Relaxed structures: Fm-3m LiCl(100) on Fm-3m LiF(100)

5 cells of LiCl(100) on 8 of LiF(100), with [031] along [001]; the film is strained by −1.3% and −1.3% in the plane and +1.1% along its normal. The learned potential PET-MAD placed the film on the substrate, for up to three pairs of terminations. DFT then relaxed up to 6 Å on each side of the interface, with the rest of the substrate held and the rest of the film rigid, and the same atoms of each slab alone.

The interface (40 Cl, 72 F and 112 Li atoms), relaxed in r2SCAN+rVV10:
224
Lattice="5.6093 5.6093 0 -5.6093 5.6093 0 0 0 50.4" pbc="T T F"
F -1.398 1.402 6.802
F -4.202 4.207 6.802
F -1.398 4.207 6.802
F 1.407 4.207 6.802
F -4.202 7.011 6.802
F -1.398 7.011 6.802
F 1.407 7.011 6.802
F -1.398 9.816 6.802
Li -2.803 2.803 6.884
Li 0.002 2.803 6.884
Li -5.608 5.607 6.884
Li -2.803 5.607 6.884
Li 0.002 5.607 6.884
Li 2.806 5.607 6.884
Li -2.803 8.412 6.884
Li 0.002 8.412 6.884
Li -1.398 1.404 8.818
F -2.802 2.804 8.829
F 0.003 2.804 8.829
Li -4.203 4.209 8.818
Li -1.398 4.209 8.818
Li 1.407 4.209 8.818
F -5.607 5.609 8.829
F -2.802 5.609 8.829
F 0.003 5.609 8.829
F 2.807 5.609 8.829
Li -4.203 7.013 8.818
Li -1.398 7.013 8.818
Li 1.407 7.013 8.818
F -2.802 8.413 8.829
F 0.003 8.413 8.829
Li -1.398 9.818 8.818
Li 0 0 10.817
F -1.402 1.402 10.817
F 1.402 1.402 10.817
Li -2.805 2.805 10.817
Li 0 2.805 10.817
Li 2.805 2.805 10.817
F -4.207 4.207 10.817
F -1.402 4.207 10.817
F 1.402 4.207 10.817
F 4.207 4.207 10.817
Li -2.805 5.609 10.817
Li 0 5.609 10.817
Li 2.805 5.609 10.817
F -1.402 7.012 10.817
F 1.402 7.012 10.817
Li 0 8.414 10.817
F 0 0 12.801
Li -1.402 1.402 12.801
Li 1.402 1.402 12.801
F -2.805 2.805 12.801
F 0 2.805 12.801
F 2.805 2.805 12.801
Li -4.207 4.207 12.801
Li -1.402 4.207 12.801
Li 1.402 4.207 12.801
Li 4.207 4.207 12.801
F -2.805 5.609 12.801
F 0 5.609 12.801
F 2.805 5.609 12.801
Li -1.402 7.012 12.801
Li 1.402 7.012 12.801
F 0 8.414 12.801
Li 0 0 14.784
F -1.402 1.402 14.784
F 1.402 1.402 14.784
Li -2.805 2.805 14.784
Li 0 2.805 14.784
Li 2.805 2.805 14.784
F -4.207 4.207 14.784
F -1.402 4.207 14.784
F 1.402 4.207 14.784
F 4.207 4.207 14.784
Li -2.805 5.609 14.784
Li 0 5.609 14.784
Li 2.805 5.609 14.784
F -1.402 7.012 14.784
F 1.402 7.012 14.784
Li 0 8.414 14.784
F 0 0 16.767
Li -1.402 1.402 16.767
Li 1.402 1.402 16.767
F -2.805 2.805 16.767
F 0 2.805 16.767
F 2.805 2.805 16.767
Li -4.207 4.207 16.767
Li -1.402 4.207 16.767
Li 1.402 4.207 16.767
Li 4.207 4.207 16.767
F -2.805 5.609 16.767
F 0 5.609 16.767
F 2.805 5.609 16.767
Li -1.402 7.012 16.767
Li 1.402 7.012 16.767
F 0 8.414 16.767
Li 0.003 2.81 18.749
F -1.406 4.217 18.745
F 4.209 7.004 18.745
Li 2.802 2.811 18.758
F 1.412 4.213 18.761
Li -5.605 5.609 18.757
Li -2.813 5.611 18.756
Li -0.001 5.612 18.76
Li 2.802 5.61 18.76
F -4.198 7.017 18.759
F -1.406 7.023 18.758
F 1.391 7.009 18.762
Li 0 8.411 18.756
Li 2.798 8.41 18.752
F -1.399 9.808 18.758
F 1.393 9.813 18.759
Li -1.396 1.396 20.719
F 0.014 2.821 20.688
Li -1.416 4.219 20.72
F -2.803 5.641 20.744
Li -1.416 7.025 20.722
F 2.786 8.402 20.694
Li -1.39 9.811 20.724
F -0.002 11.191 20.744
Li 1.411 1.422 20.759
Li 1.413 4.222 20.773
F -0.028 5.642 20.756
F 2.828 5.585 20.755
Li 1.384 7.004 20.78
F -2.76 8.431 20.814
F -0.046 8.405 20.82
Li 1.388 9.798 20.766
F -1.375 1.426 22.625
Li -2.778 2.779 22.632
Li -0.029 2.833 22.617
F -1.431 4.19 22.627
F 1.373 1.446 22.692
F 1.388 4.241 22.715
Li -2.858 5.567 22.719
Li -5.555 5.662 22.721
F 1.408 6.982 22.729
F 1.431 9.782 22.707
Li -0.032 5.56 22.756
Li 2.829 5.663 22.752
Li 2.718 2.838 22.887
Li 0.077 8.392 22.907
F -1.511 6.957 23.144
F -1.307 9.895 23.145
Li -1.839 6.811 25.165
Li -1.01 10.088 25.163
Cl 2.465 3.349 25.546
Cl -4.235 5.651 25.499
Cl 0.295 7.95 25.547
Cl -0.815 4.534 25.579
Cl 3.574 6.778 25.575
Li 0.268 2.222 25.833
Li -3.123 3.479 25.829
Li 1.38 5.663 25.83
Li -4.234 5.656 28.129
Cl 0.252 2.294 28.2
Cl -3.109 3.41 28.198
Li 2.563 3.381 28.157
Li -0.88 4.579 28.171
Cl 1.378 5.657 28.201
Li 3.635 6.737 28.171
Cl -1.99 6.771 28.17
Li 0.192 7.933 28.163
Cl -0.866 10.151 28.168
Li 0.253 2.294 30.74
Li -3.112 3.416 30.74
Cl 2.497 3.416 30.74
Cl -0.869 4.538 30.74
Cl -4.234 5.66 30.74
Li 1.375 5.66 30.74
Li -1.991 6.782 30.74
Cl 3.619 6.782 30.74
Cl 0.253 7.904 30.74
Li -0.869 10.147 30.74
Cl 0.253 2.294 33.31
Cl -3.112 3.416 33.31
Li 2.497 3.416 33.31
Li -0.869 4.538 33.31
Li -4.234 5.66 33.31
Cl 1.375 5.66 33.31
Cl -1.991 6.782 33.31
Li 3.619 6.782 33.31
Li 0.253 7.904 33.31
Cl -0.869 10.147 33.31
Li 0.253 2.294 35.879
Li -3.112 3.416 35.879
Cl 2.497 3.416 35.879
Cl -0.869 4.538 35.879
Cl -4.234 5.66 35.879
Li 1.375 5.66 35.879
Li -1.991 6.782 35.879
Cl 3.619 6.782 35.879
Cl 0.253 7.904 35.879
Li -0.869 10.147 35.879
Cl 0.253 2.294 38.448
Cl -3.112 3.416 38.448
Li 2.497 3.416 38.448
Li -0.869 4.538 38.448
Li -4.234 5.66 38.448
Cl 1.375 5.66 38.448
Cl -1.991 6.782 38.448
Li 3.619 6.782 38.448
Li 0.253 7.904 38.448
Cl -0.869 10.147 38.448
Cl 2.497 3.415 40.989
Cl -0.869 4.537 40.989
Cl -4.234 5.659 40.989
Cl 3.619 6.781 40.989
Cl 0.253 7.903 40.989
Li 0.261 2.301 41.056
Li -3.105 3.423 41.056
Li 1.383 5.666 41.056
Li -1.983 6.788 41.056
Li -0.861 10.154 41.056
Li 2.499 3.421 43.433
Li -0.866 4.543 43.433
Li -4.232 5.664 43.433
Li 3.621 6.786 43.433
Li 0.256 7.908 43.433
Cl 0.255 2.294 43.612
Cl -3.11 3.416 43.612
Cl 1.377 5.66 43.612
Cl -1.988 6.782 43.612
Cl -0.867 10.147 43.612

The strained slab of Fm-3m LiCl(100) alone (40 Cl and 40 Li atoms), relaxed in r2SCAN+rVV10:
80
Lattice="5.6093 5.6093 0 -5.6093 5.6093 0 0 0 32" pbc="T T F"
Cl 2.494 3.423 6.979
Cl -0.872 4.545 6.98
Cl -4.234 5.668 6.981
Cl 3.614 6.791 6.978
Cl 0.25 7.911 6.979
Li 0.246 2.311 7.168
Li -3.119 3.431 7.165
Li 1.371 5.671 7.168
Li -1.993 6.798 7.173
Li -0.874 10.159 7.171
Li 2.493 3.427 9.525
Li -0.869 4.544 9.522
Li -4.239 5.668 9.523
Li 3.613 6.797 9.521
Li 0.249 7.912 9.524
Cl 0.25 2.302 9.606
Cl -3.115 3.424 9.606
Cl 1.371 5.667 9.604
Cl -1.994 6.79 9.605
Cl -0.872 10.157 9.607
Li 0.249 2.302 12.15
Li -3.116 3.424 12.15
Cl 2.493 3.424 12.15
Cl -0.873 4.546 12.15
Cl -4.238 5.668 12.15
Li 1.371 5.668 12.15
Li -1.995 6.79 12.15
Cl 3.615 6.79 12.15
Cl 0.249 7.912 12.15
Li -0.873 10.155 12.15
Cl 0.249 2.302 14.719
Cl -3.116 3.424 14.719
Li 2.493 3.424 14.719
Li -0.873 4.546 14.719
Li -4.238 5.668 14.719
Cl 1.371 5.668 14.719
Cl -1.995 6.79 14.719
Li 3.615 6.79 14.719
Li 0.249 7.912 14.719
Cl -0.873 10.155 14.719
Li 0.249 2.302 17.288
Li -3.116 3.424 17.288
Cl 2.493 3.424 17.288
Cl -0.873 4.546 17.288
Cl -4.238 5.668 17.288
Li 1.371 5.668 17.288
Li -1.995 6.79 17.288
Cl 3.615 6.79 17.288
Cl 0.249 7.912 17.288
Li -0.873 10.155 17.288
Cl 0.249 2.302 19.857
Cl -3.116 3.424 19.857
Li 2.493 3.424 19.857
Li -0.873 4.546 19.857
Li -4.238 5.668 19.857
Cl 1.371 5.668 19.857
Cl -1.995 6.79 19.857
Li 3.615 6.79 19.857
Li 0.249 7.912 19.857
Cl -0.873 10.155 19.857
Cl 2.493 3.423 22.398
Cl -0.873 4.545 22.398
Cl -4.239 5.667 22.398
Cl 3.614 6.789 22.398
Cl 0.249 7.911 22.398
Li 0.257 2.309 22.465
Li -3.109 3.431 22.465
Li 1.379 5.674 22.465
Li -1.987 6.796 22.465
Li -0.865 10.162 22.465
Li 2.495 3.429 24.842
Li -0.87 4.55 24.842
Li -4.236 5.672 24.842
Li 3.617 6.794 24.842
Li 0.252 7.916 24.842
Cl 0.251 2.302 25.022
Cl -3.114 3.424 25.022
Cl 1.373 5.668 25.022
Cl -1.992 6.79 25.022
Cl -0.871 10.155 25.022
